Relaxed structures from a DFT study of F on O's site in a stack of amorphous ZrO2 between TiN(001) electrodes

They can include metastable forms and reference structures, such as a clean host or a free molecule. Learned potentials proposed many of the starting structures, and made any amorphous part.

A periodic cell (FN65O103Ti65Zr52, net moment 0.9 μB), relaxed in r2SCAN:
286
Lattice="10.79 0 0 0 10.79 0 -0.0182 1.309 27.4217" pbc="T T T"
N 3.324 1.668 0.013
Ti 9.606 2.924 0.022
N 0.829 3.321 0.043
Ti 2.851 3.738 0.039
Ti 7.014 4.613 0.028
Ti 4.544 6.226 0.046
Ti 3.734 10.42 0.049
N 5.804 0.008 0.086
Ti 7.824 0.368 0.076
Ti 1.328 1.258 0.066
Ti 5.317 2.053 0.058
Ti 0.442 5.376 0.06
N 2.475 5.808 0.083
N 6.628 6.632 0.061
Ti 8.684 7.033 0.061
Ti 2.087 7.902 0.097
Ti 6.183 8.685 0.106
Ti 10.434 9.551 0.08
N 1.661 9.971 0.123
N 7.881 0.412 2.13
Ti 9.964 0.836 2.063
N 1.247 1.249 2.143
Ti 3.321 1.66 2.141
N 5.384 2.081 2.131
Ti 7.453 2.481 2.072
N 9.538 2.903 2.098
N 2.899 3.735 2.123
Ti 4.971 4.161 2.103
N 7.046 4.558 2.091
Ti 9.113 4.961 2.057
N 0.406 5.391 2.122
N 4.556 6.224 2.138
N 8.71 7.045 2.118
Ti 0.013 7.469 2.134
Ti 4.139 8.301 2.14
Ti 8.286 9.129 2.094
N 10.372 9.542 2.138
Ti 0.824 3.324 2.156
Ti 2.488 5.805 2.158
Ti 6.629 6.62 2.157
N 2.072 7.886 2.162
N 6.216 8.713 2.159
Ti 1.654 9.965 2.189
N 3.733 10.382 2.156
Ti 5.808 10.803 2.166
Ti 7.892 0.409 4.239
N 9.954 0.821 4.24
N 7.466 2.482 4.21
Ti 9.534 2.897 4.227
N 0.823 3.315 4.24
Ti 2.907 3.728 4.242
N 4.978 4.148 4.241
Ti 7.061 4.558 4.207
N 9.126 4.973 4.223
Ti 0.397 5.39 4.22
N 6.636 6.635 4.244
Ti 8.712 7.04 4.222
N 10.785 7.467 4.239
N 8.299 9.124 4.241
Ti 10.358 9.546 4.24
Ti 1.236 1.239 4.255
N 3.318 1.66 4.267
Ti 5.39 2.079 4.252
N 2.487 5.809 4.267
Ti 4.564 6.221 4.258
Ti 2.084 7.887 4.258
N 4.15 8.3 4.266
Ti 6.22 8.713 4.254
N 1.658 9.957 4.265
Ti 3.74 10.378 4.279
N 5.811 10.786 4.269
N 1.234 1.234 6.345
Ti 7.465 2.468 6.332
N 9.54 2.89 6.337
Ti 0.824 3.315 6.319
N 2.903 3.735 6.347
N 7.057 4.555 6.326
N 0.411 5.392 6.34
Ti 6.646 6.646 6.327
Ti 10.784 7.471 6.336
Ti 1.654 9.948 6.348
N 7.887 0.399 6.376
Ti 9.951 0.806 6.404
Ti 3.31 1.665 6.419
N 5.398 2.07 6.364
Ti 4.996 4.154 6.396
Ti 9.12 4.974 6.383
Ti 2.477 5.804 6.398
N 4.57 6.228 6.366
N 8.714 7.046 6.352
N 2.08 7.885 6.38
Ti 4.168 8.298 6.392
N 6.227 8.713 6.385
Ti 8.295 9.108 6.369
N 10.37 9.532 6.374
N 3.74 10.37 6.39
Ti 5.827 10.79 6.379
Ti 1.154 1.208 8.398
Ti 5.484 2.068 8.411
N 7.477 2.464 8.42
Ti 9.541 2.884 8.378
N 0.816 3.307 8.41
Ti 2.809 3.724 8.399
Ti 7.143 4.571 8.407
Ti 0.368 5.4 8.39
Ti 4.61 6.294 8.437
N 6.645 6.639 8.42
Ti 8.687 7.057 8.445
N 0.002 7.464 8.433
Ti 2.074 7.943 8.444
N 3.299 1.65 8.482
N 4.996 4.158 8.516
N 2.471 5.814 8.497
Ti 6.241 8.705 8.477
N 8.302 9.093 8.495
Ti 10.38 9.454 8.455
N 1.646 9.946 8.466
Ti 3.743 10.321 8.459
Ti 7.901 11.164 8.457
N 9.925 0.789 8.631
N 9.178 4.967 8.596
N 4.166 8.31 8.552
N 5.838 10.808 8.572
O 7.163 4.518 10.429
O 1.115 1.284 10.504
F 9.448 2.85 10.496
O 8.658 6.953 10.515
Zr 3.063 1.652 10.609
O 5.232 2.131 10.598
O 3.029 3.781 10.625
O 4.424 6.234 10.558
O 2.28 7.902 10.576
O 6.235 8.796 10.631
O 10.211 9.384 10.635
O 3.951 10.453 10.642
Zr 5.234 4.273 10.718
Zr 2.268 5.722 10.694
O 7.956 10.887 10.725
Zr 10.076 0.69 11.025
Zr 9.081 5.045 10.97
Zr 5.968 11.073 11.259
Zr 4.32 8.364 11.413
Zr 8.239 8.68 11.46
Zr 0.826 8.419 12.006
O 1.339 6.257 12.369
O 10.34 4.366 12.582
O 3.074 1.576 12.665
O 9.883 7.778 12.725
O 0.499 10.426 12.655
O 9.53 1.614 12.763
O 5.292 4.271 12.803
O 7.921 4.909 12.803
O 5.411 9.8 12.785
O 4.681 7.178 13.033
O 2.701 8.898 12.989
O 6.098 1.4 13.086
O 7.378 7.535 13.073
O 8.329 9.927 13.298
Zr 8.832 3.328 13.704
Zr 4.502 2.599 13.798
Zr 6.323 5.945 13.765
Zr 2.269 10.861 13.804
Zr 0.932 4.936 14.049
O 2.847 3.946 14.228
Zr 9.734 11.106 14.391
Zr 8.912 7.866 14.536
Zr 6.446 10.487 14.478
Zr 3.543 7.73 14.733
O 0.918 1.059 14.843
O 1.763 6.678 14.807
O 3.975 0.759 14.867
O 8.036 1.437 14.955
O 10.422 3.42 14.953
O 10.439 9.272 15.013
O 4.81 6.045 15.209
O 7.725 3.993 15.278
O 10.05 6.104 15.298
O 7.43 6.634 15.524
O 5.076 8.986 15.497
O 2.399 9.558 15.532
O 5.108 3.172 15.643
O 7.71 9.205 15.631
Zr 3.659 4.652 16.103
O 1.534 4.494 16.306
O 6.044 11.335 16.408
Zr 7.059 2.419 16.596
O 10.039 11.449 16.561
Zr 0.275 2.468 16.665
Zr 3.932 10.577 16.686
Zr 8.64 5.219 16.763
Zr 0.992 6.473 16.824
O 3.099 7.005 16.797
Zr 0.589 9.925 16.766
Zr 6.59 8.162 17.044
O 10.525 8.031 17.246
O 1.889 1.129 17.344
O 9.15 3.078 17.416
O 6.876 4.334 17.641
O 3.727 3.955 17.97
O 10.352 5.411 17.978
O 8.007 6.792 18.023
O 5.039 9.305 18.029
O 2.337 9.404 18.083
O 4.295 1.019 18.238
O 5.339 6.784 18.157
O 7.617 9.303 18.439
O 7.456 1.576 18.529
O 0.716 3.04 18.632
Zr 3.591 7.725 18.74
O 10.598 9.903 18.745
Zr 2.83 2.405 18.775
O 1.801 6.522 18.809
Zr 9.281 8.256 18.979
Zr 6.089 10.925 19.049
Zr 6.334 5.401 19.262
Zr 9.121 2.497 19.587
Zr 0.679 5.136 19.765
Zr 1.513 10.188 19.804
O 7.853 4.06 20.151
O 5.217 1.602 20.401
O 2.289 3.721 20.442
O 9.928 6.563 20.385
O 2.428 1.122 20.474
O 10.593 1.053 20.544
O 3.92 6.748 20.535
O 3.491 9.434 20.456
O 5.226 4.302 20.552
O 7.205 6.591 20.715
O 6.108 9.957 20.803
O 9.089 9.072 20.909
O 10.259 3.821 20.962
O 1.187 8.712 21.026
O 8.045 1.624 21.183
Zr 3.518 4.929 21.589
O 1.561 6.046 21.564
Zr 6.249 2.813 21.737
Zr 8.658 5.284 21.675
Zr 1.148 2.355 21.812
Zr 4.181 11.213 21.763
Zr 6.942 8.41 21.904
Zr 9.313 10.938 21.981
Zr 10.515 7.745 22.126
Zr 3.135 8.044 22.057
O 5.289 7.91 22.641
O 5.49 1.428 22.934
O 2.761 1.577 22.858
O 8.383 7.108 22.905
O 1.88 3.892 23.05
O 4.606 3.957 23.03
O 7.568 4.019 22.956
O 10.422 1.685 23.086
O 10.264 5.676 23.149
O 10.437 9.619 23.115
O 3.579 9.755 23.129
O 7.772 10.07 23.091
O 3.456 6.247 23.242
O 1.431 7.792 23.428
Zr 1.483 5.729 23.893
Zr 3.337 2.739 24.517
Zr 9.073 6.376 24.832
Zr 4.787 5.726 24.867
Zr 0.26 8.877 24.961
Zr 10.271 2.128 25.135
Zr 7.296 3.598 25.101
Zr 4.093 9.705 25.123
Zr 8.011 10.327 25.12
O 8.035 1.666 25.192
O 6.969 5.732 25.188
O 9.378 4.134 25.27
O 2.911 4.899 25.32
O 1.396 2.554 25.376
O 5.258 3.518 25.387
O 0.314 6.684 25.426
O 4.48 7.596 25.429
O 8.871 8.407 25.363
O 6.111 9.983 25.446
O 10.217 10.837 25.424
O 3.761 11.736 25.418
O 2.118 9.314 25.528
N 9.969 2.14 27.345
N 7.421 3.766 27.307
N 4.929 5.489 27.307
N 9.081 6.277 27.283
N 0.007 8.787 27.377
N 4.115 9.629 27.41
N 8.252 10.423 27.385

A periodic cell (FN65O103Ti65Zr52, net moment 0.3 μB), relaxed in r2SCAN:
286
Lattice="10.79 0 0 0 10.79 0 -0.0182 1.309 27.4217" pbc="T T T"
N 3.327 1.688 0.013
Ti 9.608 2.947 0.021
Ti 2.857 3.753 0.038
Ti 7.02 4.633 0.016
Ti 3.736 10.44 0.049
N 5.808 0.03 0.087
Ti 7.829 0.395 0.076
Ti 1.329 1.277 0.063
Ti 5.326 2.077 0.055
N 0.834 3.338 0.053
Ti 0.45 5.398 0.053
N 2.48 5.827 0.087
Ti 4.549 6.247 0.052
N 6.631 6.654 0.061
Ti 8.687 7.05 0.056
Ti 2.088 7.92 0.079
Ti 6.179 8.709 0.102
Ti 10.441 9.567 0.07
N 1.664 9.99 0.119
N 7.886 0.438 2.129
Ti 9.969 0.858 2.066
N 1.254 1.271 2.142
Ti 3.331 1.684 2.141
N 5.39 2.104 2.13
Ti 7.456 2.505 2.069
N 9.545 2.925 2.095
N 2.907 3.757 2.123
Ti 4.977 4.183 2.096
N 7.053 4.582 2.089
Ti 9.121 4.984 2.072
N 0.413 5.414 2.122
N 4.562 6.248 2.137
N 8.717 7.07 2.109
Ti 0.021 7.495 2.134
Ti 4.143 8.326 2.14
Ti 8.291 9.157 2.098
N 10.377 9.566 2.131
Ti 0.836 3.344 2.158
Ti 2.496 5.825 2.157
Ti 6.633 6.644 2.151
N 2.078 7.908 2.157
N 6.222 8.738 2.154
Ti 1.659 9.988 2.185
N 3.739 10.405 2.154
Ti 5.815 10.827 2.164
Ti 7.898 0.443 4.235
N 9.963 0.849 4.243
Ti 5.397 2.106 4.247
N 7.475 2.511 4.213
Ti 9.545 2.92 4.217
N 0.833 3.34 4.242
Ti 2.916 3.752 4.241
N 4.986 4.173 4.24
Ti 7.067 4.582 4.212
N 9.137 4.999 4.208
Ti 0.415 5.415 4.218
Ti 4.57 6.245 4.247
N 6.643 6.662 4.233
Ti 8.722 7.072 4.209
N 0.006 7.493 4.23
N 8.308 9.154 4.233
Ti 10.369 9.573 4.235
Ti 1.247 1.267 4.256
N 3.326 1.687 4.268
N 2.497 5.833 4.266
Ti 2.094 7.912 4.257
N 4.157 8.326 4.262
Ti 6.225 8.743 4.251
N 1.668 9.983 4.261
Ti 3.749 10.405 4.276
N 5.818 10.816 4.266
N 1.245 1.262 6.346
Ti 7.483 2.503 6.341
Ti 0.829 3.332 6.322
N 2.913 3.761 6.347
N 7.072 4.588 6.322
Ti 9.119 4.995 6.322
N 0.426 5.418 6.343
Ti 6.65 6.676 6.312
N 8.726 7.077 6.32
Ti 0.011 7.505 6.318
Ti 1.661 9.982 6.345
N 7.897 0.434 6.372
Ti 9.962 0.835 6.41
Ti 3.318 1.697 6.422
N 5.41 2.102 6.363
N 9.551 2.92 6.353
Ti 5.018 4.184 6.409
Ti 2.5 5.824 6.4
N 4.583 6.256 6.357
N 2.091 7.912 6.374
Ti 4.174 8.324 6.387
N 6.236 8.747 6.371
Ti 8.306 9.151 6.35
N 10.381 9.563 6.365
N 3.749 10.4 6.386
Ti 5.835 10.826 6.377
Ti 7.907 0.421 8.444
Ti 1.171 1.231 8.401
Ti 5.499 2.099 8.414
N 7.49 2.512 8.443
Ti 9.547 2.953 8.428
N 0.825 3.344 8.43
Ti 2.821 3.749 8.401
Ti 7.174 4.62 8.396
Ti 0.352 5.423 8.368
Ti 4.63 6.329 8.429
N 6.659 6.679 8.39
Ti 8.711 7.069 8.392
N 0.014 7.483 8.424
Ti 2.085 7.967 8.43
Ti 6.25 8.743 8.446
Ti 10.39 9.471 8.436
N 3.317 1.677 8.481
N 5.017 4.194 8.528
N 9.18 5.006 8.485
N 2.494 5.841 8.485
N 8.311 9.133 8.473
N 1.656 9.969 8.462
Ti 3.756 10.347 8.45
N 9.94 0.812 8.616
N 4.176 8.336 8.551
N 5.848 10.84 8.568
O 8.682 7.109 10.367
O 1.153 1.265 10.523
F 9.494 2.765 10.501
O 7.218 4.739 10.498
Zr 3.085 1.679 10.602
O 5.262 2.155 10.605
O 3.049 3.792 10.61
O 4.451 6.272 10.566
O 2.287 7.921 10.591
O 6.237 8.84 10.61
O 10.214 9.405 10.625
Zr 5.291 4.291 10.684
Zr 2.347 5.733 10.668
O 3.965 10.466 10.655
O 7.952 10.914 10.728
Zr 10.086 0.745 10.969
Zr 8.239 8.782 11.328
Zr 5.962 11.091 11.257
Zr 4.328 8.388 11.408
Zr 8.759 5.558 11.624
Zr 0.82 8.376 11.993
O 1.389 6.14 12.356
O 9.903 7.532 12.638
O 3.05 1.553 12.673
O 10.151 4.468 12.707
O 0.499 10.332 12.68
O 9.542 1.514 12.79
O 5.114 4.281 12.783
O 7.521 7.121 12.775
O 5.434 9.777 12.786
O 7.63 4.588 13.007
O 2.699 8.858 12.992
O 6.084 1.396 13.094
O 4.696 7.207 13.058
O 8.349 9.721 13.251
Zr 4.468 2.579 13.801
Zr 8.828 3.168 13.781
Zr 6.148 5.875 13.776
Zr 2.266 10.815 13.788
Zr 0.925 4.908 14.076
O 2.802 3.883 14.274
Zr 9.732 10.963 14.381
Zr 8.867 7.777 14.476
Zr 6.382 10.496 14.513
O 1.697 6.663 14.808
Zr 3.485 7.717 14.756
O 0.891 0.941 14.851
O 8.015 1.304 14.945
O 4.005 11.479 14.856
O 10.479 3.326 14.958
O 10.406 9.123 15.005
O 4.724 6.018 15.229
O 10.001 6.061 15.32
O 7.828 3.834 15.411
O 7.371 6.574 15.437
O 5.036 8.952 15.511
O 2.375 9.511 15.529
O 5.107 3.158 15.633
O 7.663 9.131 15.557
Zr 3.625 4.596 16.143
O 1.518 4.477 16.33
O 6.028 11.286 16.45
O 10.012 11.352 16.544
Zr 0.263 2.383 16.69
Zr 7.069 2.36 16.667
Zr 3.894 10.536 16.707
Zr 8.637 5.173 16.795
Zr 0.966 6.437 16.848
O 3.051 6.997 16.799
Zr 0.568 9.85 16.776
Zr 6.559 8.136 17.043
O 1.877 1.077 17.343
O 10.508 7.986 17.287
O 9.169 2.982 17.486
O 6.87 4.285 17.671
O 3.733 3.91 17.995
O 10.329 5.362 17.994
O 7.982 6.776 17.982
O 5.011 9.265 18.036
O 5.315 6.745 18.13
O 2.314 9.37 18.083
O 4.266 0.974 18.25
O 7.588 9.275 18.423
O 7.431 1.532 18.571
O 0.762 3.017 18.621
Zr 2.816 2.37 18.809
O 1.792 6.481 18.814
Zr 3.575 7.696 18.752
O 10.577 9.868 18.758
Zr 9.252 8.226 19.003
Zr 6.054 10.89 19.068
Zr 6.313 5.382 19.277
Zr 9.105 2.474 19.642
Zr 0.678 5.108 19.792
Zr 1.495 10.152 19.819
O 7.834 4.049 20.17
O 5.183 1.593 20.404
O 9.915 6.535 20.379
O 3.482 9.399 20.442
O 10.568 1.042 20.549
O 2.404 1.087 20.495
O 2.284 3.684 20.464
O 3.924 6.718 20.53
O 5.216 4.286 20.558
O 7.199 6.604 20.683
O 6.085 9.94 20.82
O 9.055 9.058 20.917
O 10.254 3.794 20.967
O 1.183 8.688 21.037
O 8.022 1.609 21.215
Zr 3.51 4.902 21.599
O 1.565 6.012 21.558
Zr 8.655 5.289 21.674
Zr 1.145 2.331 21.843
Zr 6.23 2.796 21.756
Zr 4.168 11.197 21.777
Zr 6.93 8.393 21.918
Zr 9.301 10.915 21.989
Zr 3.128 8.02 22.058
Zr 10.489 7.732 22.158
O 5.281 7.878 22.651
O 5.49 1.385 22.936
O 2.753 1.559 22.881
O 8.341 7.074 22.904
O 4.591 3.894 23.013
O 7.545 4.011 22.963
O 10.405 1.692 23.094
O 1.876 3.878 23.066
O 10.262 5.652 23.143
O 10.461 9.648 23.097
O 3.576 9.732 23.126
O 7.767 10.049 23.104
O 3.462 6.22 23.243
O 1.45 7.778 23.42
Zr 1.479 5.726 23.902
Zr 3.337 2.753 24.528
Zr 9.112 6.422 24.797
Zr 4.794 5.756 24.882
Zr 0.227 8.861 24.933
Zr 10.264 2.14 25.133
Zr 7.309 3.64 25.094
Zr 4.076 9.718 25.121
Zr 8.005 10.35 25.125
O 8.026 1.691 25.206
O 6.952 5.756 25.198
O 9.388 4.139 25.28
O 2.915 4.907 25.328
O 1.39 2.567 25.387
O 5.265 3.537 25.387
O 0.345 6.674 25.447
O 4.48 7.617 25.436
O 8.859 8.438 25.384
O 10.203 10.856 25.428
O 3.759 11.749 25.426
O 2.118 9.308 25.528
O 6.103 10.002 25.456
N 9.974 2.159 27.348
N 7.427 3.791 27.314
N 4.933 5.511 27.308
N 9.089 6.299 27.298
N 0.008 8.804 27.385
N 4.115 9.649 27.413
N 8.25 10.445 27.39

A periodic cell (FN65O103Ti65Zr52, net moment 0.9 μB), relaxed in r2SCAN:
286
Lattice="10.79 0 0 0 10.79 0 -0.0182 1.309 27.4217" pbc="T T T"
N 3.333 1.662 0.015
Ti 9.619 2.916 0.028
N 0.838 3.312 0.045
Ti 2.85 3.724 0.044
Ti 7.026 4.612 0.033
Ti 7.833 0.361 0.078
Ti 1.339 1.248 0.072
Ti 5.325 2.036 0.058
Ti 0.456 5.37 0.058
N 2.485 5.802 0.094
Ti 4.553 6.242 0.069
N 6.637 6.628 0.064
Ti 8.693 7.025 0.066
Ti 2.099 7.896 0.104
Ti 6.19 8.679 0.115
Ti 10.451 9.541 0.083
N 1.672 9.962 0.127
Ti 3.741 10.413 0.066
N 5.813 10.792 0.088
N 7.894 0.401 2.133
Ti 9.977 0.823 2.063
N 1.261 1.237 2.145
Ti 3.337 1.649 2.142
N 5.396 2.071 2.13
Ti 7.465 2.469 2.072
N 9.551 2.891 2.098
N 2.914 3.724 2.127
Ti 4.987 4.153 2.079
N 7.06 4.548 2.097
Ti 9.122 4.951 2.057
N 0.419 5.38 2.118
N 8.725 7.034 2.121
Ti 0.029 7.459 2.138
Ti 4.154 8.29 2.141
Ti 8.299 9.117 2.094
N 10.385 9.531 2.141
Ti 0.838 3.311 2.158
Ti 2.502 5.793 2.165
N 4.57 6.216 2.151
Ti 6.645 6.61 2.162
N 2.087 7.874 2.169
N 6.231 8.704 2.166
Ti 1.666 9.954 2.195
N 3.748 10.372 2.163
Ti 5.824 10.797 2.17
Ti 7.907 0.395 4.242
N 9.972 0.807 4.242
Ti 1.258 1.224 4.25
Ti 5.406 2.066 4.248
N 7.483 2.468 4.211
Ti 9.552 2.879 4.223
N 0.844 3.298 4.234
Ti 2.932 3.712 4.244
N 4.997 4.133 4.246
Ti 7.072 4.542 4.202
N 9.141 4.957 4.216
Ti 0.419 5.37 4.228
N 6.652 6.62 4.247
Ti 8.73 7.026 4.225
N 0.014 7.451 4.234
N 8.316 9.111 4.24
Ti 10.373 9.534 4.244
N 3.338 1.644 4.269
N 2.508 5.793 4.267
Ti 4.58 6.203 4.268
Ti 2.103 7.873 4.264
N 4.167 8.285 4.275
Ti 6.237 8.7 4.257
N 1.677 9.942 4.267
Ti 3.762 10.363 4.28
N 5.829 10.773 4.274
N 1.262 1.214 6.344
Ti 7.484 2.452 6.336
N 9.563 2.87 6.322
Ti 0.853 3.283 6.306
N 2.929 3.714 6.345
N 7.08 4.537 6.33
N 0.431 5.368 6.315
Ti 6.655 6.621 6.332
N 8.733 7.032 6.329
Ti 0.022 7.459 6.324
Ti 1.68 9.931 6.349
N 7.909 0.381 6.375
Ti 9.978 0.785 6.412
Ti 3.336 1.645 6.426
N 5.421 2.052 6.369
Ti 5.029 4.134 6.434
Ti 9.138 4.956 6.374
Ti 2.511 5.785 6.388
N 4.591 6.208 6.378
N 2.104 7.864 6.382
Ti 4.188 8.281 6.406
N 6.246 8.696 6.389
Ti 8.314 9.089 6.366
N 10.393 9.512 6.369
N 3.763 10.35 6.394
Ti 5.845 10.775 6.383
Ti 1.194 1.188 8.402
Ti 5.515 2.046 8.426
N 7.509 2.447 8.433
Ti 9.574 2.842 8.351
N 0.853 3.276 8.375
Ti 2.863 3.708 8.401
Ti 7.139 4.541 8.413
Ti 0.413 5.365 8.358
Ti 4.649 6.282 8.441
N 6.673 6.619 8.439
Ti 8.705 7.057 8.394
N 0.033 7.434 8.413
Ti 2.096 7.919 8.439
Ti 10.407 9.441 8.439
Ti 7.917 11.136 8.448
N 3.336 1.629 8.48
N 5.026 4.142 8.543
N 9.172 4.94 8.496
N 2.506 5.793 8.538
Ti 6.262 8.684 8.474
N 8.326 9.081 8.493
N 1.675 9.921 8.472
Ti 3.769 10.298 8.467
N 9.955 0.76 8.637
N 4.188 8.29 8.564
N 5.862 10.785 8.593
O 0.42 5.232 10.355
O 1.161 1.25 10.524
F 9.569 2.828 10.49
O 8.714 6.974 10.462
Zr 3.106 1.644 10.595
O 5.275 2.108 10.622
O 7.269 4.454 10.628
O 2.287 7.873 10.626
O 10.236 9.36 10.631
O 3.093 3.765 10.677
Zr 5.304 4.274 10.701
Zr 9.227 5.066 10.705
Zr 2.321 5.703 10.73
O 4.476 6.235 10.662
O 6.258 8.764 10.666
O 3.976 10.418 10.664
O 7.976 10.838 10.734
Zr 10.099 0.671 10.957
Zr 5.991 11.037 11.245
Zr 8.274 8.653 11.423
Zr 4.347 8.343 11.46
Zr 0.833 8.434 12.032
O 1.428 6.208 12.514
O 3.093 1.576 12.666
O 9.471 1.556 12.726
O 9.712 4.701 12.72
O 9.901 7.791 12.744
O 0.483 10.41 12.672
O 5.418 9.767 12.806
O 5.533 4.275 12.887
O 7.44 7.231 13.047
O 2.674 8.919 13.043
O 6.132 1.388 13.087
O 4.637 7.198 13.16
O 8.289 9.825 13.313
Zr 8.711 3.218 13.654
Zr 4.509 2.605 13.77
Zr 2.248 10.899 13.799
Zr 6.167 5.951 13.967
Zr 0.728 5.079 14.081
O 2.875 3.927 14.203
Zr 9.715 11.072 14.377
Zr 8.83 7.901 14.524
Zr 6.364 10.511 14.5
O 4.027 0.747 14.835
O 0.862 1.112 14.774
O 10.331 3.363 14.786
Zr 3.453 7.809 14.822
O 1.719 6.663 14.926
O 8.031 1.504 14.963
O 7.578 4.221 14.991
O 10.406 9.263 15.042
O 9.997 6.125 15.303
O 4.698 6.098 15.366
O 5.036 9.025 15.539
O 5.071 3.174 15.642
O 7.358 6.731 15.613
O 7.662 9.259 15.632
O 2.358 9.64 15.554
Zr 3.566 4.576 16.047
O 1.4 4.455 16.238
O 6.03 11.382 16.442
O 10.022 11.456 16.536
Zr 0.229 2.487 16.573
Zr 7.021 2.463 16.586
Zr 3.895 10.652 16.719
Zr 8.586 5.272 16.762
Zr 0.553 9.924 16.808
Zr 0.97 6.479 16.918
O 2.994 7.244 16.873
Zr 6.548 8.22 17.091
O 1.905 1.235 17.21
O 9.06 3.173 17.207
O 10.518 8.031 17.292
O 6.812 4.398 17.551
O 3.564 3.967 17.936
O 10.304 5.411 18.009
O 7.979 6.814 18.069
O 5.002 9.39 18.062
O 2.288 9.548 18.144
O 4.284 1.115 18.237
O 5.306 6.865 18.204
O 7.607 9.347 18.449
O 7.453 1.654 18.481
O 0.493 2.904 18.631
Zr 2.736 2.388 18.744
O 1.797 6.483 18.849
Zr 3.558 7.809 18.814
O 10.539 9.937 18.754
Zr 9.248 8.277 19.025
Zr 6.096 10.982 19.056
Zr 6.328 5.447 19.26
Zr 9.134 2.553 19.551
Zr 0.631 5.15 19.833
Zr 1.42 10.195 19.902
O 7.899 4.131 20.049
O 5.243 1.581 20.407
O 2.211 3.698 20.409
O 9.907 6.565 20.418
O 2.471 1.11 20.453
O 5.223 4.304 20.497
O 3.469 9.406 20.49
O 3.905 6.736 20.553
O 10.693 11.738 20.629
O 7.179 6.603 20.736
O 6.106 9.944 20.783
O 9.073 9.071 20.933
O 10.227 3.801 20.99
O 1.179 8.621 21.003
O 8.1 1.636 21.113
Zr 3.502 4.887 21.558
O 1.548 5.994 21.581
Zr 8.63 5.279 21.695
Zr 1.161 2.313 21.838
Zr 6.185 2.791 21.767
Zr 4.177 11.161 21.757
Zr 6.945 8.428 21.928
Zr 9.306 10.965 22.023
Zr 3.169 8.002 22.11
Zr 10.507 7.735 22.159
O 5.283 7.928 22.655
O 5.518 1.33 22.923
O 2.736 1.513 22.869
O 4.554 3.756 22.892
O 7.536 4.003 22.931
O 8.376 7.102 22.918
O 10.391 1.697 23.102
O 1.881 3.86 23.053
O 10.471 9.613 23.11
O 3.565 9.742 23.144
O 7.783 10.065 23.106
O 10.258 5.667 23.159
O 3.501 6.164 23.239
O 1.458 7.756 23.438
Zr 1.493 5.697 23.9
Zr 3.332 2.724 24.514
Zr 9.084 6.369 24.854
Zr 4.797 5.756 24.992
Zr 0.272 8.871 24.97
Zr 7.302 3.592 25.119
Zr 4.098 9.726 25.139
O 8.038 1.661 25.199
Zr 10.271 2.124 25.157
O 6.981 5.73 25.193
Zr 8.02 10.32 25.156
O 5.257 3.511 25.342
O 9.383 4.128 25.268
O 2.904 4.88 25.326
O 1.398 2.543 25.379
O 0.33 6.67 25.43
O 4.472 7.628 25.434
O 8.883 8.4 25.369
O 6.117 9.977 25.449
O 10.228 10.828 25.427
O 3.764 11.743 25.425
O 2.125 9.31 25.533
N 7.427 3.76 27.305
N 4.934 5.49 27.286
N 9.094 6.269 27.285
N 9.978 2.131 27.352
N 0.018 8.777 27.379
N 4.123 9.63 27.418
N 8.265 10.415 27.394
